Relaxed structures: amorphous Zn50Ge29W16Si5 oxide

A learned potential made each cell by melting and quenching, and DFT then relaxed it at 0 K.

A cell of the glass, with its volume free (Ge11O63Si2W6Zn19), relaxed in r2SCAN+rVV10:
101
Lattice="10.9195 0 0 0 10.9195 0 0 0 10.9195" pbc="T T T"
O 2.738 0.878 0.01
O 4.464 7.562 0.015
Zn 9.88 10.821 0.033
Zn 2.687 8.149 0.06
O 10.592 1.838 0.232
O 8.035 0.679 0.254
Ge 5.556 8.825 0.277
Zn 7.024 4.865 0.536
Zn 1.971 5.41 0.513
O 7.174 8.197 0.526
O 5.213 1.339 0.649
O 1.818 3.437 0.6
O 10.539 4.986 0.694
Zn 10.805 8.099 0.89
Zn 8.706 2.398 1.026
Ge 3.803 0.156 1.282
O 6.777 3.079 1.54
O 2.579 9.768 1.568
O 5.135 9.873 1.7
O 10.873 10.42 1.741
O 4.199 3.889 1.875
O 9.353 7.49 2.002
O 8.022 5.251 2.14
Ge 9.674 5.797 2.063
O 2.908 6.106 2.216
W 5.357 2.506 2.44
O 5.635 6.202 2.434
Zn 7.366 7.291 2.408
Si 1.217 9.716 2.529
O 3.756 1.292 2.645
O 0.937 8.156 2.693
O 9.204 2.178 2.842
W 4.265 5.36 3.172
O 10.762 5.362 3.35
Zn 10.544 0.784 3.424
O 6.299 1.279 3.468
O 7.282 8.876 3.528
Zn 10.282 3.546 3.606
Zn 1.416 6.515 3.615
Zn 5.872 10.237 3.686
O 1.304 10.604 3.874
O 0.879 2.41 4.017
O 5.222 3.672 4.019
O 2.527 4.744 4.296
Zn 2.799 0.713 4.408
Zn 7.944 1.966 4.496
O 4.395 6.392 4.743
O 4.199 10.277 4.709
O 9.287 0.614 4.96
Ge 1.877 3.359 5.099
O 8.983 3.731 5.165
Ge 7.732 8.645 5.225
O 1.772 7.394 5.351
O 3.154 2.235 5.585
O 7.456 7.02 5.629
O 9.451 9.084 5.787
O 6.714 9.992 5.795
Zn 5.008 2.815 5.922
O 6.739 1.94 6.134
Ge 3.289 6.861 6.065
O 10.176 6.018 6.208
Zn 0.032 7.749 6.174
Si 9.549 10.689 6.299
Ge 4.188 9.896 6.416
O 0.76 3.704 6.484
W 9.538 4.436 6.724
O 4.165 8.205 6.797
O 0.101 0.104 6.89
O 2.537 10.456 6.915
Ge 6.754 0.448 7.112
O 3.058 5.592 7.231
O 5.064 0.046 7.477
O 8.463 0.082 7.478
Zn 0.319 1.919 7.483
Zn 7.14 6.747 7.468
O 7.983 4.86 7.583
O 9.547 2.785 7.701
O 4.865 3.639 7.688
O 0.471 8.492 7.912
Zn 1.579 4.765 8.203
O 5.419 6.42 8.238
W 1.413 9.94 8.291
O 7.688 8.286 8.46
Zn 7.799 2.988 8.602
O 10.611 5.052 8.632
O 6.657 1.489 8.831
W 4.598 4.981 8.829
O 1.485 2.708 8.892
O 0.605 0.227 9.43
O 2.629 9.346 9.407
O 2.956 5.063 9.687
Ge 8.314 8.047 10.018
O 5.741 10.088 9.981
Ge 9.666 4.986 10.078
O 5.68 4.532 10.19
O 8.501 3.663 10.336
O 8.48 6.277 10.258
Ge 6.473 0.703 10.406
O 9.725 8.978 10.41
W 1.37 2.039 10.571
O 1.188 7.067 10.897

A cell of the glass, with its volume free (Ge11O63Si2W6Zn19), relaxed in r2SCAN+rVV10:
101
Lattice="11.0694 0 0 0 11.0694 0 0 0 11.0694" pbc="T T T"
O 4.188 1.394 0.178
Si 4.333 3.031 0.249
O 10.723 3.383 0.195
O 2.838 3.693 0.181
O 8.369 0.077 0.275
O 2.944 10.235 0.318
O 8.04 3.27 0.415
Zn 3.059 5.564 0.472
Zn 2.226 8.41 0.49
O 1.04 5.749 0.646
O 5.678 10.108 0.608
Ge 4.243 11.005 1.178
O 3.549 7.14 1.309
O 8.085 8.333 1.284
Zn 10.09 8.389 1.344
Zn 7.764 5.042 1.358
Zn 8.377 1.698 1.499
W 0.146 4.42 1.524
O 5.038 3.599 1.566
O 0.845 8.417 1.759
O 9.713 5.198 2.11
O 10.146 1.437 2.259
O 6.827 1.65 2.591
O 5.979 7.105 2.646
O 9.656 9.836 2.719
O 1.173 3.674 2.779
Ge 7.242 8.317 2.803
O 4.214 0.297 2.86
Ge 6.07 3.145 2.946
Ge 4.274 7.193 2.898
O 7.05 4.607 3.049
Zn 1.595 8.752 3.428
O 6.505 9.773 3.439
W 10.35 0.17 3.503
O 3.738 8.808 3.457
O 3.653 5.952 3.941
O 0.99 10.582 3.863
O 8.287 7.596 4.024
Ge 4.875 10.143 3.991
O 4.984 3.174 4.33
Zn 1.591 3.108 4.573
O 8.855 3.238 4.555
Zn 8.084 5.101 4.575
O 0.112 1.787 4.828
O 9.181 0.39 4.874
O 1.622 7.424 4.894
O 10.323 8.614 5.385
O 2.69 1.695 5.514
Ge 2.813 6.023 5.528
Si 8.952 7.756 5.511
O 1.526 4.801 5.566
O 4.713 10.494 5.629
Zn 1.31 0.327 5.701
O 5.539 7.397 5.744
W 9.496 2.197 5.804
Ge 5.309 3.956 5.864
O 9.023 6.188 5.968
O 6.91 4.526 6.08
Ge 0.779 8.224 6.258
O 4.04 4.997 6.438
O 7.935 8.567 6.558
O 1.678 9.715 6.605
O 8.12 1.681 6.829
O 10.234 3.463 6.897
O 5.058 2.553 7.021
O 2.837 7.195 7.015
Zn 3.604 9.753 7.015
Ge 3.392 1.891 7.095
O 10.971 0.853 7.241
W 6.297 7.918 7.201
Zn 0.841 4.275 7.303
Zn 8.313 5.09 7.495
O 0.13 7.44 7.651
O 2.292 2.963 7.939
O 5.073 8.925 8.035
O 3.489 0.418 8.059
Zn 6.674 2.058 8.059
O 6.663 6.445 8.162
O 7.381 3.733 8.742
Ge 2.55 6.777 8.704
O 1.413 5.38 8.837
W 10.699 0.823 8.995
Zn 3.084 4.063 9.235
O 9.552 4.948 9.195
Zn 11.037 8.509 9.209
O 6.501 0.558 9.303
O 9.361 1.958 9.416
O 10.246 10.232 9.38
O 7.499 8.957 9.542
Zn 5.952 5.118 9.589
O 3.858 5.96 9.594
O 1.949 8.141 9.642
Zn 2.891 0.36 9.845
O 1.13 1.142 9.857
O 4.968 3.444 9.884
Ge 8.72 3.584 9.922
Zn 10.977 5.916 10.006
Zn 8.127 7.351 10.531
W 7.038 10.418 10.462
O 10.062 7.543 10.574
O 7.103 5.863 10.894

A cell of the glass, with its volume free (Ge11O63Si2W6Zn19), relaxed in r2SCAN+rVV10:
101
Lattice="11.2791 0 0 0 11.2791 0 0 0 11.2791" pbc="T T T"
O 2.504 6.05 0.086
W 3.68 7.379 0.101
O 3.927 3.804 0.238
O 9.871 4.391 0.519
O 7.59 6.737 0.456
O 11.158 7.299 0.47
O 6.526 0.886 0.552
O 8.004 9.412 0.884
O 10.746 10.308 1.116
O 1.778 0.474 1.174
O 2.355 8.327 1.152
Ge 9.069 10.81 1.163
Ge 3.499 0.251 1.426
O 4.877 8.109 1.388
O 8.273 2.686 1.764
Si 9.65 3.6 1.875
Ge 0.868 7.632 1.921
O 4.439 1.625 1.984
O 10.865 2.416 2.012
W 4.022 3.611 1.958
W 6.731 1.762 2.078
O 5.896 3.469 2.254
O 8.29 0.248 2.528
O 2.32 3.069 2.503
Zn 0.961 10.508 2.553
O 3.942 5.215 2.702
O 1.096 6.072 2.705
O 3.533 10.376 2.753
Ge 4.486 8.892 2.938
Ge 0.857 2.395 3.208
O 9.527 4.418 3.234
O 0.483 8.783 3.156
O 6.292 1.028 3.661
O 1.163 0.77 3.771
Zn 2.694 6.275 3.812
Zn 10.898 5.461 3.88
O 5.888 9.223 3.938
O 3.624 7.892 4.044
O 8.977 9.036 3.997
Zn 7.464 10.333 3.965
O 0.566 3.59 4.524
O 10.736 6.87 5.124
W 10.009 8.482 5.331
Zn 0.775 0.143 5.51
Zn 6.131 1.233 5.617
O 2.384 5.553 5.577
Zn 5.072 8.359 5.569
O 10.645 1.486 5.818
O 7.724 5.722 5.816
O 11.173 9.756 5.809
O 7.511 11.05 5.828
O 7.616 2.521 5.871
Ge 11.095 3.148 6.093
O 5.037 6.437 6.144
Zn 8.888 1.009 6.261
O 4.407 0.939 6.389
O 4.459 3.66 6.424
Ge 7.997 4.149 6.418
W 3.791 5.299 6.649
O 3.663 9.212 6.646
O 9.778 4.096 6.684
O 8.922 8.38 6.763
O 1.814 0.162 7.129
Ge 3.489 10.876 7.058
O 1.124 3.263 7.226
Zn 7.326 6.904 7.23
O 6.255 8.526 7.233
Zn 7.615 9.89 7.391
Zn 4.197 2.317 7.829
O 9.63 0.034 8.002
O 7.071 4.231 7.971
Zn 0.268 11.185 8.301
O 3.448 5.59 8.38
Zn 4.851 8.834 8.474
O 4.114 10.789 8.729
Ge 1.168 2.946 8.967
O 5.726 2.128 9.055
O 8.398 2.336 9.143
O 7.216 10.967 9.081
O 2.899 2.698 9.175
Si 6.984 3.132 9.156
Ge 8.659 0.625 9.344
O 7.463 6.719 9.256
O 0.227 1.582 9.494
O 9.22 8.765 9.839
O 0.981 4.442 9.856
O 3.455 8.311 9.855
O 0.863 10.19 9.897
Zn 5.558 0.355 10.014
Zn 3.009 4.616 9.994
O 6.168 8.862 10.119
Zn 2.741 10.255 10.057
Ge 6.733 5.723 10.518
O 6.846 4.01 10.552
W 7.723 8.305 10.712
Zn 10.997 8.928 10.742
O 5.049 6.204 10.783
O 9.342 0.514 10.97
Zn 0.324 0.57 11.152
Zn 0.004 5.406 11.169
O 4.142 10.9 11.232

A cell of the glass, with its volume free (Ge11O63Si2W6Zn19), relaxed in r2SCAN+rVV10:
101
Lattice="11.1084 0 0 0 11.1084 0 0 0 11.1084" pbc="T T T"
W 2.386 4.48 0.002
O 8.547 4.638 0.049
O 7.575 9.337 0.161
O 1.624 8.862 0.392
Zn 7.51 6.223 0.497
O 0.939 3.774 0.774
O 3.031 5.911 0.835
O 4.185 0.445 0.864
Ge 0.595 10.123 0.908
O 10.1 9.289 1.002
Ge 10.522 7.441 1.427
Zn 8.022 1.869 1.453
O 10.003 1.893 1.709
Zn 4.705 1.955 1.746
O 6.088 6.234 1.803
O 8.741 7.336 1.801
W 8.087 9.462 1.842
O 3.614 3.554 2.04
O 7.864 0.072 2.109
O 6.463 2.678 2.23
O 10.852 5.79 2.298
O 0.903 11.08 2.324
Zn 4.279 5.43 2.377
O 6.496 8.814 2.556
O 0.451 8.104 2.818
Ge 0.012 1.385 2.954
Si 6.015 7.31 3.024
O 8.375 4.354 3.103
O 1.192 2.551 3.441
O 2.329 5.024 3.501
Zn 8.718 6.188 3.48
O 4.482 7.136 3.481
O 9.151 9.424 3.535
O 3.83 1.557 3.595
Ge 2.809 3.176 3.627
W 6.95 3.529 3.826
W 0.768 5.875 3.918
O 3.324 9.777 4.005
O 5.452 4.428 4.093
O 7.065 6.97 4.207
Ge 10.574 8.716 4.207
O 10.415 0.859 4.469
O 10.073 7.031 4.671
Zn 3.321 7.977 4.666
O 7.254 2.054 4.801
W 3.709 0.177 4.854
O 0.079 4.694 4.954
O 1.578 7.126 4.969
Zn 8.716 1.032 5.431
O 3.172 3.257 5.368
O 7.735 4.613 5.612
O 0.248 9.422 5.591
O 5.191 11.076 5.7
Zn 0.441 0.256 5.928
Zn 6.769 6.332 5.933
O 2.375 0.431 6.022
O 8.659 10.51 6.43
Zn 9.934 6.746 6.601
O 3.428 8.132 6.634
O 9.458 2.351 6.719
O 8.175 7.612 6.823
Zn 1.472 8.414 6.819
Si 2.977 3.736 6.886
Ge 8.756 3.925 6.853
O 2.86 5.393 6.965
O 5.526 6.144 7.303
O 9.998 5.01 7.395
O 1.534 3.342 7.512
Ge 3.889 6.728 7.582
W 8.291 9.255 7.63
O 0.363 7.1 7.707
O 4.297 3.288 7.757
Zn 0.858 5.221 7.829
O 0.244 0.581 7.872
Zn 10.978 2.496 7.987
O 7.687 3.942 8.28
O 6.755 9.615 8.382
O 9.587 9.147 8.843
O 1.462 9.223 8.773
Zn 6.351 5.507 8.937
Ge 1.252 10.936 9.065
Ge 4.885 2.831 9.341
O 3.745 6.884 9.288
O 2.77 0.588 9.396
O 5.374 1.171 9.446
Zn 11.052 7.939 9.414
O 10.129 3.217 9.648
O 1.598 5.137 9.681
Ge 8.154 3.413 9.937
O 7.013 6.934 9.924
Zn 6.169 8.604 10.012
O 6.133 3.838 10.08
O 4.487 9.493 10.111
Zn 2.898 8.338 10.165
Ge 4.236 0.098 10.302
O 3.541 3.193 10.457
O 0.31 0.145 10.613
O 8.176 1.799 10.638
Zn 10.236 1.686 10.865
O 10.767 6.771 10.926
Zn 10.492 4.763 11.101

A cell of the glass, with its volume free (Ge11O63Si2W6Zn19), relaxed in r2SCAN+rVV10:
101
Lattice="10.9964 0 0 0 10.9964 0 0 0 10.9964" pbc="T T T"
O 10.14 8.153 0.318
O 5.249 6.621 0.372
O 6.877 9.905 0.493
O 4.991 2.656 0.769
Zn 3.433 7.241 0.831
Zn 9 4.048 0.999
Ge 3.369 2.098 1.067
O 6.906 4.57 1.102
W 10.136 9.769 1.236
O 7.897 7.265 1.336
O 8.21 2.194 1.598
Ge 6.505 6.204 1.575
O 0.671 10.534 1.603
O 2.483 3.407 1.867
Zn 3.118 9.772 1.928
O 3.113 0.678 2.046
Zn 6.427 2.628 2.103
O 2.384 8.035 2.145
W 6.571 9.96 2.24
O 5.018 9.115 2.34
O 8.731 10.379 2.286
O 9.924 4.615 2.506
O 6.127 0.61 2.608
O 10.314 8.587 3.026
Zn 9.061 1.305 3.078
O 10.926 2.079 3.073
Zn 1.467 0.88 3.217
O 6.071 6.345 3.249
Si 10.669 3.656 3.5
Zn 1.134 7.941 3.498
Ge 2.582 3.81 3.561
O 3.724 5.077 3.774
O 6.074 3.486 3.905
O 7.336 9.114 3.892
O 1.034 4.398 4.029
Ge 9.14 9.16 4.236
O 1.944 10.221 4.157
Ge 5.4 5.118 4.31
O 2.661 2.233 4.382
O 7.701 1.594 4.636
O 9.556 10.853 4.635
O 9.725 3.471 4.869
Ge 6.154 2.3 5.335
O 5.011 0.944 5.361
O 1.663 7.909 5.373
O 4.197 9.191 5.435
O 7.704 5.213 5.471
Zn 6.091 9.22 5.609
O 10.633 5.925 5.742
O 9.425 8.256 5.688
W 2.49 9.573 5.774
Ge 8.487 0.624 5.91
Ge 3.492 1.834 5.926
O 5.298 5.796 5.914
O 4.711 3.258 6.048
W 9.412 4.776 6.156
O 2.678 0.31 6.442
O 7.41 10.402 6.522
Zn 0.118 7.743 6.606
O 6.839 7.826 6.801
O 0.666 9.727 6.849
O 7.149 2.311 6.899
Ge 6.845 6.087 6.909
O 9.818 1.101 6.957
O 2.532 2.721 7.215
Zn 8.414 8.756 7.296
O 10.085 3.748 7.533
Zn 4.479 4.564 7.477
Zn 0.642 2.623 7.612
O 8.492 5.659 7.683
O 2.94 5.657 7.779
O 2.982 8.93 7.825
Ge 10.721 10.814 7.872
O 0.382 6.853 8.337
O 5.907 5.648 8.418
O 9.489 9.743 8.524
Ge 6.636 2.214 8.594
O 0.659 0.987 8.787
O 4.19 0.329 8.913
Zn 3.256 2.029 8.874
O 5.017 2.984 8.86
W 1.653 5.767 8.979
O 5.622 8.918 9.043
O 1.089 4.08 9.223
Zn 9.178 4.369 9.232
W 3.978 9.596 9.153
O 7.239 0.788 9.407
O 7.474 3.407 9.578
Zn 6.144 7.129 9.618
Zn 7.8 9.917 9.719
O 7.974 7.858 9.77
Zn 0.601 2.3 10.418
O 9.892 2.929 10.549
Zn 5.826 4.008 10.509
O 2.374 6.332 10.496
O 2.443 1.97 10.59
O 9.287 5.662 10.685
Zn 8.491 1.588 10.758
O 3.341 9.197 10.783
O 9.551 10.82 10.906
Si 8.848 7.166 10.96

A cell of the glass, with its volume free (Ge11O63Si2W6Zn19), relaxed in r2SCAN+rVV10:
101
Lattice="10.9701 0 0 0 10.9701 0 0 0 10.9701" pbc="T T T"
Zn 1.701 7.744 0.114
O 1.65 4.506 0.194
O 10.683 8.326 0.345
O 7.302 0.106 0.551
O 6.605 2.793 0.621
Ge 0.175 0.99 0.7
O 10.73 2.711 0.681
O 10.169 5.448 0.781
O 8.038 7.576 0.758
Zn 3.317 10.339 0.983
O 1.87 0.8 1.093
O 4.647 0.782 1.109
Zn 6.835 4.616 1.208
Ge 9.653 7.073 1.163
W 6.44 1.247 1.497
O 10.088 0.239 1.89
O 1.883 6.944 1.882
Zn 3.281 1.851 2.064
Zn 1.884 5.012 2.081
Zn 10.522 9.409 2.131
O 5.45 4.973 2.525
O 6.025 7.857 2.546
O 8.29 4.805 2.59
O 9.84 7.709 2.808
O 3.678 9.297 2.825
O 7.754 1.61 2.928
O 2.871 3.578 2.852
O 0.296 4.186 3.071
O 1.277 9.499 3.064
O 6.284 10.672 3.207
O 5.41 2.03 3.315
Ge 2.386 7.938 3.254
Ge 5.332 6.455 3.357
Ge 5.361 9.244 3.371
Zn 9.52 1.13 3.595
W 9.612 4.466 3.73
Zn 4.607 3.673 3.761
O 2.922 1.064 3.866
O 3.709 6.844 3.925
Zn 1.571 2.689 4.131
Ge 1.68 10.864 4.184
O 0.364 1.077 4.293
Ge 6.62 1.209 4.398
O 9.326 2.997 4.621
O 1.314 7.43 4.626
O 6.382 6.394 4.811
Zn 10.273 7.807 4.757
O 9.926 5.801 4.927
O 8.2 0.346 5.132
O 5.415 8.867 5.152
O 4.536 4.457 5.545
Zn 0.926 5.679 5.502
O 10.21 9.582 5.494
O 6.738 2.608 5.645
O 2.344 10.011 5.58
O 1.713 3.934 5.694
O 5.597 0.533 5.903
Si 6.223 7.632 5.895
O 7.745 8.061 6.317
Zn 2.296 8.223 6.334
Zn 4.144 10.348 6.258
Ge 3.224 3.964 6.582
Zn 6.103 5.006 6.55
W 9.33 10.74 6.553
O 10.553 0.962 6.992
O 3.628 2.302 7.033
O 1.775 6.515 7.025
O 5.47 6.971 7.147
O 10.243 7.144 7.101
W 6.299 1.769 7.283
O 7.863 5.376 7.353
Ge 8.565 6.983 7.511
O 3.626 9.047 7.621
O 7.849 1.071 7.671
O 6.151 3.42 8.047
O 9.069 9.802 8.033
O 3.459 4.798 8.103
Ge 0.681 6.88 8.356
O 5.143 0.869 8.541
O 2.24 0.613 8.742
Zn 0.432 1.379 8.66
Ge 3.577 1.697 8.717
Zn 4.797 8.037 8.706
O 0.731 8.607 8.768
Zn 7.51 4.397 9.043
Zn 2.367 9.685 8.998
O 0.706 3.239 9.109
O 10.709 5.673 9.241
O 8.359 7.487 9.184
O 2.159 6.499 9.586
Zn 10.111 9.397 9.664
O 9.041 3.565 9.782
W 3.018 4.806 9.946
O 3.512 2.915 9.951
O 10.724 0.267 10.116
O 5.89 7.973 10.153
W 10.628 4.101 10.341
Si 7.232 7.167 10.368
O 7.063 5.542 10.496
O 2.984 9.062 10.682
O 4.313 5.404 10.876
